Relaxed point defects in Bi4Si3O12 (I-43d)

Each is one defect in a periodic cell, named by the atoms that it adds and removes. Nearby atoms may have rearranged, and its site needn't be the most stable one. Unless it was free, the lattice is the bulk crystal's, which may come from another functional.

One interstitial Na atom (Bi16NaO48Si12, charge +1), loosely relaxed in r2SCAN:
77
Lattice="0 0 -10.3117 0 10.3117 0 10.3117 0 0" pbc="T T T"
Si 7.723 1.297 -10.304
O 1.23 7.195 -9.903
O 9.077 8.409 -9.884
O 1.356 3.006 -9.744
Bi 0.959 0.914 -9.562
O 8.941 2.162 -9.634
Bi 9.428 4.302 -9.441
O 7.161 0.351 -9.093
O 3.164 4.782 -9.084
Si 10.299 7.764 -9.006
O 3.001 0.687 -8.948
O 7.316 4.543 -8.938
Bi 3.376 6.888 -8.601
Bi 6.77 8.5 -8.614
O 5.521 6.387 -8.367
O 4.722 9.12 -8.389
O 9.689 6.515 -8.148
O 0.531 8.992 -8.07
Si 3.858 0.022 -7.731
Na 9.014 0.054 -7.743
Si 6.422 5.179 -7.73
O 0.561 1.384 -7.395
O 9.7 3.851 -7.315
O 4.721 1.232 -7.062
O 5.521 3.966 -7.095
Bi 6.767 1.863 -6.852
Bi 3.371 3.471 -6.859
Si -0.001 2.602 -6.458
O 7.315 5.812 -6.52
O 2.99 9.67 -6.522
O 3.171 5.576 -6.376
O 7.178 10.002 -6.384
Bi 9.431 6.05 -6.019
Bi 0.946 9.448 -5.905
O 8.953 8.19 -5.795
O 1.359 7.355 -5.746
O 9.086 1.947 -5.59
O 1.23 3.179 -5.552
Si 7.725 9.065 -5.158
Si 2.584 6.459 -5.135
O 6.362 2.037 -4.759
O 3.91 3.231 -4.747
O 6.484 8.169 -4.586
O 3.805 7.349 -4.524
Bi 6.017 6.031 -4.297
Bi 4.343 9.458 -4.284
Si 5.134 2.627 -3.855
O 1.953 5.569 -3.925
O 8.327 9.932 -3.911
O 8.13 5.812 -3.793
O 2.189 9.696 -3.789
Bi 8.59 1.749 -3.445
Bi 1.714 3.459 -3.413
O 0.4 1.232 -3.216
O 9.91 3.962 -3.199
O 4.556 1.376 -2.98
O 5.753 3.839 -2.961
Si 1.294 0.026 -2.577
Si 9.017 5.181 -2.571
O 5.762 6.528 -2.185
O 4.539 8.979 -2.176
O 9.907 6.399 -1.937
O 0.397 9.134 -1.937
Bi 1.711 6.909 -1.731
Bi 8.585 8.621 -1.714
O 2.194 0.664 -1.367
O 8.128 4.547 -1.353
Si 5.13 7.739 -1.297
O 8.342 0.443 -1.239
O 1.974 4.802 -1.233
Bi 4.348 0.902 -0.873
Bi 6.011 4.336 -0.851
O 6.486 2.196 -0.57
O 3.813 3.011 -0.625
O 3.91 7.128 -0.402
O 6.352 8.348 -0.397
Si 2.589 3.904 -0.021

One interstitial Na atom (Bi16NaO48Si12, charge -1), loosely relaxed in r2SCAN:
77
Lattice="0 0 -10.3117 0 10.3117 0 10.3117 0 0" pbc="T T T"
Si 2.665 3.854 -10.276
O 1.393 7.079 -9.97
O 9.387 8.494 -9.954
O 9.064 2.2 -9.894
O 1.478 3.007 -9.527
Bi 9.5 4.279 -9.51
O 3.29 10.242 -9.269
Bi 1.054 0.873 -9.239
O 7.212 0.452 -9.083
O 3.299 4.815 -9.124
Si 0.19 7.717 -9.078
O 7.372 4.471 -8.983
Bi 3.497 6.987 -8.669
Bi 6.346 8.537 -8.547
O 5.583 6.295 -8.358
O 9.837 6.509 -8.212
O 0.798 8.882 -8.102
Na 8.898 9.717 -7.881
Si 3.604 0.198 -7.687
Si 6.522 5.118 -7.747
O 2.23 1.06 -7.362
O 10.055 1.266 -7.382
O 9.7 3.904 -7.361
O 4.789 1.225 -7.29
O 5.611 3.934 -7.081
Bi 6.879 1.788 -6.894
Bi 3.426 3.491 -6.949
O 3.372 9.262 -6.615
Si 10.088 2.599 -6.451
O 7.424 5.754 -6.547
O 3.191 5.616 -6.417
O 7.151 9.992 -6.343
Bi 9.541 6.096 -6.09
Bi 1.196 9.528 -5.989
O 9.036 8.243 -5.856
O 1.152 3.017 -5.653
O 1.403 7.383 -5.633
O 8.863 2.329 -5.412
Si 7.785 9.048 -5.179
Si 2.625 6.43 -5.13
O 6.298 1.92 -4.794
O 3.897 3.22 -4.813
O 6.573 8.077 -4.654
O 3.85 7.266 -4.433
Bi 6.109 5.94 -4.349
Bi 4.467 9.392 -4.343
O 1.97 5.46 -3.983
Si 5.101 2.57 -3.916
O 2.314 9.781 -3.882
O 8.323 9.907 -3.907
O 8.229 5.758 -3.834
Bi 1.711 3.31 -3.538
Bi 8.553 1.709 -3.357
O 0.386 1.153 -3.293
O 4.462 1.356 -3.054
O 9.943 3.859 -3.127
O 5.735 3.783 -3.012
Si 9.073 5.126 -2.584
Si 1.347 10.297 -2.647
O 5.888 6.483 -2.259
O 4.632 8.919 -2.224
O 0.5 9.008 -2.127
O 9.994 6.306 -1.933
Bi 1.814 6.772 -1.8
Bi 8.684 8.556 -1.666
O 2.205 0.639 -1.429
O 8.127 4.564 -1.382
Si 5.243 7.674 -1.36
O 8.364 0.341 -1.246
O 2.039 4.654 -1.242
Bi 4.344 0.769 -0.915
Bi 6.026 4.254 -0.877
O 6.588 2.167 -0.711
O 3.875 2.892 -0.487
O 4.018 7.02 -0.506
O 6.443 8.272 -0.437
Si 7.791 1.284 -0.032

One interstitial Na atom (Bi16NaO48Si12, atomic moments summing to 0.7 μB), loosely relaxed in r2SCAN:
77
Lattice="0 0 -10.3117 0 10.3117 0 10.3117 0 0" pbc="T T T"
O 1.168 7.159 -9.927
O 1.369 2.913 -9.784
O 9.038 8.429 -9.819
Bi 1.328 0.717 -9.563
O 8.765 2.175 -9.562
Bi 9.443 4.211 -9.472
O 6.981 0.375 -9.143
O 3.085 4.776 -9.077
O 7.32 4.64 -9.012
Si 10.264 7.72 -8.987
Bi 3.326 6.89 -8.607
Bi 6.683 8.542 -8.587
O 3.267 1.245 -8.398
O 4.612 9.185 -8.441
O 5.471 6.393 -8.323
Na 9.107 0.11 -8.176
O 9.669 6.468 -8.136
O 0.558 8.902 -8.042
Si 6.411 5.164 -7.767
Si 3.952 0.064 -7.518
O 9.726 3.788 -7.358
O 0.543 1.286 -7.32
O 5.527 3.898 -7.211
Bi 3.363 3.47 -6.9
Bi 6.893 1.821 -6.799
O 5.005 0.829 -6.547
Si 0.009 2.553 -6.459
O 7.307 5.751 -6.534
O 2.967 9.601 -6.467
O 7.564 10.004 -6.484
O 3.214 5.594 -6.382
Bi 9.437 5.96 -6.01
Bi 0.867 9.41 -5.914
O 1.347 7.302 -5.741
O 1.233 3.188 -5.573
O 9.033 8.069 -5.614
O 9.056 2.048 -5.546
Si 7.805 9.049 -5.179
Si 2.59 6.444 -5.135
O 3.915 3.178 -4.776
O 6.453 8.217 -4.777
O 6.479 2.189 -4.718
O 3.796 7.339 -4.497
Bi 5.99 6.072 -4.348
Bi 4.285 9.476 -4.287
Si 5.159 2.658 -3.866
O 1.993 5.533 -3.92
O 8.268 9.936 -3.884
O 8.101 5.786 -3.832
O 2.131 9.623 -3.792
O 0.359 1.206 -3.354
Bi 8.561 1.78 -3.422
Bi 1.713 3.426 -3.432
O 9.91 3.976 -3.22
O 4.65 1.37 -3.004
O 5.656 3.924 -2.97
Si 1.256 0.054 -2.631
Si 8.994 5.184 -2.603
O 5.781 6.605 -2.24
O 4.507 9.018 -2.13
O 9.872 6.421 -1.986
O 0.384 9.216 -1.863
Bi 1.682 6.89 -1.746
Bi 8.576 8.662 -1.669
O 2.193 0.859 -1.571
O 8.105 4.528 -1.401
Si 5.108 7.754 -1.301
O 8.246 0.462 -1.228
O 1.895 4.794 -1.224
Bi 4.313 0.933 -0.893
Bi 5.984 4.392 -0.872
O 3.808 3.071 -0.668
O 6.409 2.244 -0.631
O 3.909 7.066 -0.424
O 6.333 8.309 -0.371
Si 7.607 1.332 -0.003
Si 2.549 3.888 -0.032
